Relaxed structures: amorphous Fe45Al20Co20B15

A learned potential made each cell by melting and quenching, and DFT then relaxed it at 0 K.

A cell of the glass, with its volume free (Al19B15Co20Fe44), relaxed in r2SCAN:
98
Lattice="10.2896 0 0 0 10.2896 0 0 0 10.2896" pbc="T T T"
Al 5.612 1.588 0.136
Co 6.218 5.843 0.204
Co 1.913 3.952 0.311
Fe 7.485 9.925 0.314
Co 0.93 0.002 0.416
Co 8.036 2.436 0.451
Fe 0.684 7.697 0.522
Al 8.373 7.277 0.667
B 9.47 9.341 0.658
B 1.16 5.479 1.318
Fe 3.818 8.052 1.349
Fe 5.839 3.763 1.421
Al 3.785 5.502 1.381
Co 3.642 2.912 1.562
Al 7.986 4.786 1.613
Fe 6.135 7.761 1.581
B 2.022 8.956 1.631
Fe 9.365 0.94 1.753
Fe 1.393 1.871 1.757
Fe 10.111 3.641 1.773
Fe 3.421 0.321 1.857
B 7.206 1.11 1.875
Co 5.703 10.022 2.106
B 5.934 5.626 2.298
Fe 9.883 6.356 2.367
Fe 1.993 6.923 2.464
Al 8.085 9.124 2.582
Fe 0.35 9.197 2.844
Fe 5.362 1.976 2.889
Co 1.806 4.388 2.949
Fe 8.114 2.593 3.115
B 4.654 8.742 3.219
Fe 7.504 6.625 3.424
Co 4.712 6.791 3.352
Fe 4.26 4.372 3.569
Fe 2.653 8.748 3.702
Al 2.848 2.219 3.761
Co 0.235 2.264 3.821
Co 9.338 4.66 3.86
Fe 6.664 4.349 3.956
Fe 6.978 0.594 4.058
Fe 4.288 0.176 4.401
Fe 6.379 8.588 4.395
Fe 9.309 0.342 4.452
Co 0.583 6.429 4.452
Al 2.898 6.115 4.72
Al 9.108 8.081 4.756
B 6.98 2.434 4.932
B 4.33 8.188 4.974
Al 1.367 0.363 5.087
Fe 4.867 2.669 5.121
Al 1.422 3.683 5.54
Al 5.653 6.259 5.472
Fe 8.914 3.242 5.598
B 10.15 5.251 5.812
Fe 8.097 5.667 5.841
Al 1.393 8.135 5.833
B 7.48 9.632 5.835
Fe 5.713 0.802 6.267
Co 8.027 1.2 6.319
Co 3.254 9.511 6.345
Fe 3.074 1.692 6.411
Co 6.56 3.683 6.44
Fe 3.877 4.457 6.352
Fe 7.651 7.789 6.844
Fe 5.449 8.672 6.794
Fe 9.548 9.638 6.78
Co 9.894 7.025 6.856
Co 0.132 1.901 7.005
Fe 1.688 5.742 7.036
Fe 3.665 7.075 6.95
Fe 9.898 4.412 7.574
B 7.813 4.564 7.626
Al 4.969 2.727 7.876
Fe 5.815 5.602 7.892
Al 1.498 0.22 8.027
Fe 2.309 3.386 8.02
Al 7.127 10.153 8.15
Fe 4.227 0.447 8.227
Al 8.246 2.499 8.213
B 3.579 5.435 8.167
Co 1.677 8.042 8.228
B 3.814 8.703 8.214
Fe 8.354 6.162 8.629
B 0.306 6.459 8.649
B 1.043 4.744 8.896
Fe 9.374 8.417 8.961
Al 6.616 7.809 9.133
Fe 9.376 0.495 9.213
Co 6.741 3.917 9.328
Co 4.305 7.096 9.383
Al 0.205 2.642 9.661
Fe 4.226 4.21 9.67
Fe 2.222 6.203 9.719
Al 2.843 1.698 9.916
Fe 2.795 9.306 9.914
Co 5.17 9.495 9.977
Fe 9.92 5.315 10.252

A cell of the glass, with its volume free (Al21B15Co20Fe46), relaxed in r2SCAN:
102
Lattice="10.4631 0 0 0 10.4631 0 0 0 10.4631" pbc="T T T"
Al 6.464 6.653 0.078
Al 9.441 0.694 0.163
Fe 0.839 2.427 0.317
Fe 5.208 2.424 0.336
B 7.305 2.474 0.308
Co 1.818 0.248 0.374
Co 2.094 8.066 0.378
Al 4.455 10.448 0.42
Co 4.659 5.111 0.692
Fe 2.757 3.852 0.789
Al 8.477 8.31 0.811
Fe 7.025 0.56 1.073
Fe 7.107 4.306 1.241
Co 6.11 8.82 1.197
B 2.288 6.19 1.265
Fe 0.205 9.162 1.328
Fe 10.407 6.754 1.404
Al 4.108 7.475 1.581
B 9.319 4.61 1.687
Fe 8.848 2.389 1.909
Fe 3.085 1.702 1.994
B 6.637 2.443 2.058
Fe 7.997 6.278 2.061
Co 1.109 4.932 2.242
B 1.401 2.908 2.347
Co 0.485 1.002 2.351
Co 4.904 3.447 2.446
Al 2.472 9.725 2.376
Fe 8.696 10.153 2.584
Fe 5.344 0.504 2.829
Al 5.849 5.739 2.901
Fe 1.615 7.572 2.941
B 7.454 1.397 3.175
B 9.633 5.522 3.234
Fe 3.442 5.895 3.292
Fe 9.383 7.723 3.397
Al 6.94 8.427 3.375
B 0.065 9.491 3.423
Co 10.257 3.503 3.533
Fe 7.716 3.965 3.627
Co 4.547 8.665 3.562
Fe 2.722 3.765 3.747
B 4.147 2.187 3.885
B 6.011 2.277 3.913
B 7.978 6.209 4.062
Fe 3.457 0.166 4.318
Fe 9.371 1.255 4.263
Al 1.503 1.909 4.428
Fe 1.15 5.764 4.43
Fe 6.964 0.19 4.79
Co 5.003 4.018 4.758
Co 1.249 10.055 4.847
Co 0.295 7.846 5.248
Al 2.775 8.034 5.17
Al 5.177 6.73 5.259
Fe 9.16 9.545 5.267
Fe 9.496 5.67 5.451
Co 4.902 1.384 5.608
Fe 7.647 7.64 5.576
Co 6.896 2.673 5.729
Al 9.264 3.248 5.732
Co 7.196 5.159 5.742
Fe 3.171 5.399 5.725
Fe 5.176 9.284 5.818
Fe 1.109 4 6.11
Fe 0.442 1.116 6.488
Al 3.307 3.001 6.531
Fe 8.509 1.111 6.688
Al 2.977 0.284 6.767
B 6.442 0.803 6.842
Co 5.295 4.581 7.013
Fe 7.488 9.549 7.14
Fe 1.388 6.41 7.199
Fe 1.104 9.031 7.242
Al 9.298 7.647 7.288
Fe 3.577 7.512 7.431
Al 6.083 7.702 7.582
Fe 7.771 3.564 7.698
B 3.222 5.215 7.742
Fe 5.371 2.301 7.896
Al 9.881 5.032 7.97
Co 7.565 5.901 8.142
Co 5.07 10.249 8.106
Al 9.862 2.317 8.333
Fe 9.575 9.948 8.366
Fe 1.669 3.556 8.538
Fe 1.153 0.787 8.714
Co 4.964 6.021 8.781
B 1.954 7.847 8.811
Fe 7.404 1.451 8.927
Fe 2.918 9.669 8.924
Co 3.955 3.847 9.062
Fe 3.313 1.645 9.395
Fe 0.008 7.367 9.408
Fe 6.375 4.154 9.471
B 0.935 9.25 9.527
Al 6.987 9.543 9.508
Fe 2.724 6.051 9.586
Al 4.535 8.157 9.68
Fe 8.953 3.501 10.157
Fe 8.736 5.825 10.225
Al 0.611 4.949 10.353

A cell of the glass, with its volume free (Al19B15Co20Fe44), relaxed in r2SCAN:
98
Lattice="10.2802 0 0 0 10.2802 0 0 0 10.2802" pbc="T T T"
B 5.521 2.519 0.033
Fe 7.754 2.88 0.206
Fe 7.693 9.23 0.183
Co 3.826 1.522 0.332
Fe 1.478 4.532 0.33
B 4.433 9.947 0.55
Fe 1.209 1.03 0.672
B 10.085 5.369 0.904
Fe 5.341 5.996 0.936
Co 1.555 8.718 0.859
Al 9.468 7.934 1.101
Co 8.851 0.736 1.281
Fe 1.384 6.606 1.598
Al 9.872 3.051 1.705
Fe 5.144 3.641 1.688
Co 2.31 2.766 1.804
Al 3.816 7.838 1.818
Co 7.023 7.346 1.894
Al 7.247 4.652 1.98
Al 3.24 5.123 1.982
Fe 6.097 9.739 1.965
Fe 2.959 10.248 2.004
Fe 7.091 2.081 2.389
Fe 9.119 6.01 2.564
Al 4.508 1.687 2.804
Al 0.486 10.197 2.8
Fe 0.905 4.743 2.98
Co 8.288 9.389 3.036
Fe 0.266 7.706 3.31
Fe 5.086 6.064 3.413
Fe 2.268 8.702 3.736
Fe 3.119 3.532 3.941
Fe 8.858 3.849 3.941
Al 4.45 9.587 3.876
Fe 0.785 2.564 4.011
Al 8.919 1.237 4.06
Co 7.386 6.004 4.075
Fe 2.505 6.191 4.105
Al 5.848 3.774 4.217
B 8.49 7.724 4.183
Fe 6.326 0.78 4.251
Fe 2.526 0.934 4.325
Co 6.329 8.116 4.265
Fe 9.883 6.254 5.03
Fe 10.046 9.022 5.159
B 1.489 7.662 5.329
Fe 3.895 7.703 5.353
Fe 4.591 1.943 5.476
Co 7.424 2.425 5.484
Fe 1.312 4.666 5.552
Al 7.637 9.645 5.57
Co 0.346 0.868 5.822
Fe 5.586 5.946 5.774
Fe 7.834 4.788 5.914
Fe 9.847 3.158 6.148
Fe 3.673 4.364 6.087
Fe 5.063 9.759 6.214
Co 2.281 2.28 6.299
Co 8.025 7.352 6.259
B 5.99 7.892 6.257
Co 2.45 9.414 6.361
B 8.703 1.441 6.778
Fe 5.899 3.667 6.949
B 3.704 0.875 6.969
Al 2.42 6.501 7.112
Fe 6.514 1.116 7.193
Fe 0.361 7.887 7.163
Fe 9.057 9.746 7.447
Al 9.644 5.524 7.47
B 0.821 9.996 7.472
Fe 4.498 7.701 7.728
Co 8.097 3.28 7.864
Al 6.897 6.014 7.909
Fe 0.093 1.714 8.123
Al 1.805 3.892 8.053
Co 4.416 5.217 8.11
Al 6.675 9.02 8.137
Co 4.431 2.38 8.233
Fe 2.259 1.025 8.509
Fe 4.254 9.974 8.603
Co 2.188 8.648 8.707
B 6.46 2.427 8.835
Fe 8.699 7.645 8.791
Fe 8.192 1.039 8.988
B 5.204 6.569 9.306
Fe 9.772 3.973 9.446
Al 0.728 6.717 9.455
Fe 6.13 4.394 9.573
Al 10.217 9.702 9.567
B 1.126 2.655 9.819
Co 6.049 0.609 9.886
Al 3.674 3.868 9.995
Co 3.212 6.543 9.974
B 6.901 7.179 9.969
B 9.732 1.886 10.107
B 2.732 10.095 10.142
Fe 8.281 5.712 10.234
Co 5.336 8.341 10.151

A cell of the glass, with its volume free (Al21B15Co20Fe46), relaxed in r2SCAN:
102
Lattice="10.4461 0 0 0 10.4461 0 0 0 10.4461" pbc="T T T"
Fe 2.755 0.249 0.064
Co 1.714 5.807 0.138
B 9.724 7.975 0.271
Fe 5.325 9.773 0.34
Fe 6.474 5.061 0.367
B 7.199 9.121 0.45
Fe 4.049 3.942 0.741
Al 0.48 0.657 0.853
Co 4.612 1.554 0.898
Al 0.485 3.917 0.975
Fe 8.864 5.199 1.185
Fe 5.713 7.548 1.213
Fe 6.949 2.811 1.351
B 2.064 9.141 1.427
Al 8.38 0.485 1.721
Al 2.453 2.341 1.68
Al 3.043 7.001 1.833
Fe 8.352 8.066 1.84
B 7.255 6.258 1.894
Fe 0.081 8.992 1.899
B 8.934 3.177 1.957
Al 0.333 6.596 2.118
B 6.568 9.239 2.238
Fe 5.171 5.498 2.367
Al 4.079 9.514 2.377
Fe 6.046 0.804 2.59
Fe 2.356 4.696 2.626
Fe 0.162 2.165 2.76
Fe 2.066 0.332 2.926
Co 7.448 4.551 3.034
Al 4.907 3.145 3.061
B 8.672 6.292 3.096
Fe 8.142 2.058 3.613
Al 9.881 4.348 3.631
Fe 1.834 8.443 3.556
Fe 6.87 7.37 3.696
Co 7.867 9.853 3.79
Al 10.202 10.423 3.868
B 2.357 6.392 3.981
Fe 9.414 8.088 4.103
Al 4.364 7.256 4.152
Fe 4.239 0.924 4.258
Co 5.619 9.31 4.264
B 6.441 0.672 4.6
Al 2.377 2.744 4.572
Co 3.647 4.906 4.571
Fe 0.463 6.337 4.692
Al 5.975 5.157 4.806
Co 1.648 0.516 5.271
Fe 8.388 6.106 5.277
Co 3.498 9.369 5.318
Al 10.181 2.05 5.355
Fe 8.079 3.644 5.404
Fe 5.806 2.502 5.46
Fe 7.867 1.153 5.929
Co 2.718 7.169 5.935
Al 0.951 8.63 5.883
Co 10.277 4.279 6.053
Co 5.893 7.368 6.122
Fe 7.624 8.977 6.082
B 9.333 7.89 6.184
Al 2.023 4.932 6.314
Fe 9.68 10.197 6.345
Fe 5.707 10.373 6.533
Fe 3.547 1.048 6.707
Fe 3.996 3.466 6.74
Fe 6.44 4.555 7.048
Fe 10.443 6.38 7.049
Fe 1.573 2.487 7.183
B 7.581 2.757 7.21
Fe 4.251 5.869 7.159
Fe 7.926 6.973 7.555
Al 4.272 8.459 7.639
Co 9.533 2.41 7.69
Fe 8.706 4.726 7.672
Co 5.823 2.031 7.901
Fe 2.099 9.549 7.907
Fe 8.087 0.573 8.235
Fe 9.686 8.552 8.22
Al 2.006 7.033 8.421
B 2.413 0.957 8.534
Al 0.193 0.456 8.667
Al 0.337 4.229 8.714
Fe 2.768 4.515 8.746
Co 5.802 6.824 8.703
Fe 6.683 9.049 8.736
Co 4.47 0.153 8.796
B 7.101 5.372 8.849
Co 5.161 4.34 8.918
Fe 3.721 2.396 9.102
Fe 7.473 3.268 9.205
Fe 10.12 6.464 9.475
Co 1.357 2.341 9.711
B 8.603 5.005 9.685
B 5.636 2.778 10.087
Al 4.132 6.137 10.15
Fe 7.859 7.161 10.125
Co 1.021 8.69 10.088
Co 6.82 0.989 10.208
Fe 3.431 8.466 10.222
Co 8.981 9.777 10.229
Fe 9.235 2.241 10.388
